Relaxed structures: GaAs0.625Sb0.375/In0.4375Al0.375Ga0.1875As on In0.9375Al0.0625P(001)

Each layer is strained to the substrate's lattice, and an alloy is one quasirandom cell.

Bulk GaAs0.625Sb0.375, strained in its (001) plane (GaAs0.625Sb0.375), relaxed in r2SCAN+rVV10:
{"group": "Pm", "cell": {"a": 8.286, "b": 8.286, "c": 11.579, "beta": 90.0}, "sites": [["As", "1a", 0.2449, 0, 0.9426], ["As", "1a", 0.2471, 0, 0.4331], ["As", "1a", 0.7538, 0, 0.4328], ["As", "1b", 0.2454, 0.5, 0.4326], ["As", "2c", 0.0034, 0.246, 0.1925], ["As", "2c", 0.0054, 0.2464, 0.6827], ["As", "2c", 0.4962, 0.2462, 0.1917], ["Ga", "1a", 0.0013, 0, 0.558], ["Ga", "1a", 0.0112, 0, 0.0712], ["Ga", "1a", 0.4872, 0, 0.067], ["Ga", "1a", 0.5002, 0, 0.545], ["Ga", "1b", 0.0004, 0.5, 0.0804], ["Ga", "1b", 0.0125, 0.5, 0.5657], ["Ga", "1b", 0.4851, 0.5, 0.554], ["Ga", "1b", 0.4994, 0.5, 0.0755], ["Ga", "2c", 0.2387, 0.2368, 0.815], ["Ga", "2c", 0.2482, 0.249, 0.3144], ["Ga", "2c", 0.7513, 0.2376, 0.3066], ["Ga", "2c", 0.7633, 0.2499, 0.8052], ["Sb", "1a", 0.7532, 0, 0.9411], ["Sb", "1b", 0.2458, 0.5, 0.9418], ["Sb", "1b", 0.7521, 0.5, 0.4338], ["Sb", "1b", 0.7543, 0.5, 0.9417], ["Sb", "2c", 0.4967, 0.2459, 0.6838]]}

Bulk In0.4375Al0.375Ga0.1875As, strained in its (001) plane (6 Al, 16 As, 3 Ga and 7 In atoms), relaxed in r2SCAN+rVV10:
32
Lattice="8.2859 0 0 0 8.2859 0 0 0 11.6494" pbc="T T T"
Al 8.266 4.193 0.747
Al 4.161 4.187 0.754
Al 4.162 8.235 0.76
In 8.261 8.228 0.755
As 2.071 4.251 2.067
As 6.212 4.16 2.16
As 2.176 8.182 2.18
As 6.101 8.281 2.272
In 2.105 2.108 3.593
Al 6.18 2.108 3.6
Ga 2.109 6.18 3.576
Al 6.187 6.188 3.582
As 0.006 6.213 4.869
As 8.188 2.07 5.008
As 4.147 6.105 4.984
As 4.242 2.179 5.123
Al 4.155 4.196 6.527
In 8.273 4.196 6.526
In 4.156 8.234 6.526
In 8.274 8.229 6.526
As 2.177 4.238 7.985
As 6.106 4.252 8.005
As 2.072 8.191 8.099
As 6.215 8.184 8.12
In 2.107 2.105 9.518
In 6.176 2.108 9.521
Ga 2.107 6.179 9.509
Ga 6.183 6.181 9.512
As 8.275 6.103 10.843
As 0 2.176 11.04
As 4.158 6.209 10.954
As 4.139 2.068 11.153

A superlattice of the two layers (11 Al, 41 As, 28 Ga, 9 In and 7 Sb atoms), relaxed in r2SCAN:
96
Lattice="8.2859 0 0 0 8.2859 0 0 0 34.8495" pbc="T T T"
Ga 8.271 0.014 0.705
Ga 8.27 4.134 0.743
Ga 4.156 8.276 0.749
Ga 4.157 4.158 0.802
As 2.052 0.018 2.088
As 2.049 4.131 2.145
As 6.233 8.283 2.123
As 6.237 4.149 2.181
Ga 2.063 2.049 3.538
Ga 6.224 2.048 3.546
Ga 1.99 6.242 3.477
Ga 6.298 6.241 3.517
As 0.003 2.041 4.94
As 4.141 2.025 4.939
As 0.01 6.256 4.948
Sb 4.135 6.242 4.998
Ga 0.004 4.144 6.255
Ga 0.004 0.014 6.415
Ga 4.14 4.011 6.369
Ga 4.141 0.112 6.521
As 2.037 0.048 7.881
As 6.249 0.046 7.877
Sb 2.035 4.111 7.89
Sb 6.251 4.113 7.885
Ga 2.069 6.327 9.312
Ga 6.217 6.327 9.312
Ga 1.96 1.974 9.426
Ga 6.327 1.974 9.425
As 0.002 2.021 10.917
Sb 4.141 2.021 10.904
Sb 0.001 6.249 10.907
Sb 4.142 6.263 10.907
Ga 0.003 0.097 12.446
Ga 0.002 4.031 12.362
Ga 4.14 4.134 12.439
Ga 4.141 0.006 12.555
As 2.052 4.105 13.803
As 6.233 4.098 13.787
As 2.035 0.028 13.886
As 6.252 0.035 13.871
Ga 6.312 6.185 15.142
Ga 1.976 6.186 15.182
Ga 2.078 2.091 15.29
Ga 6.208 2.091 15.283
As 8.265 6.114 16.62
Sb 4.166 6.208 16.646
As 4.145 2.074 16.715
As 8.283 2.162 16.652
Al 8.263 4.145 18.108
In 8.259 8.275 18.136
Al 4.166 0.078 18.179
Al 4.165 4.061 18.175
As 2.059 4.202 19.471
As 6.228 4.113 19.572
As 2.168 8.217 19.589
As 6.113 0.029 19.69
Ga 2.112 6.174 20.962
Al 6.186 6.183 20.974
In 2.085 2.103 21.062
Al 6.197 2.104 21.065
As 0.006 6.209 22.285
As 4.148 6.1 22.4
As 8.185 2.067 22.497
As 4.241 2.177 22.575
Al 4.155 4.2 23.977
In 8.273 4.211 23.99
In 4.156 8.223 23.978
In 8.274 8.208 23.99
As 2.182 4.242 25.456
As 6.101 4.257 25.476
As 2.076 8.186 25.574
As 6.211 8.179 25.595
In 2.11 2.107 27.006
In 6.174 2.11 27.008
Ga 2.11 6.177 26.999
Ga 6.178 6.179 27.002
As 8.274 6.097 28.338
As 0 2.186 28.541
As 4.158 6.208 28.461
As 4.14 2.07 28.667
Al 4.158 4.195 29.934
Al 8.267 4.201 29.921
Al 4.16 8.229 29.937
In 8.262 8.226 29.899
As 2.069 4.273 31.265
As 6.212 4.174 31.354
As 2.16 8.166 31.352
As 6.118 8.267 31.443
In 2.1 2.1 32.75
Al 6.19 2.098 32.763
Ga 2.084 6.195 32.815
Al 6.201 6.198 32.808
As 8.195 2.085 34.196
As 4.146 6.191 34.218
As 8.283 6.207 34.184
As 4.239 2.098 34.272
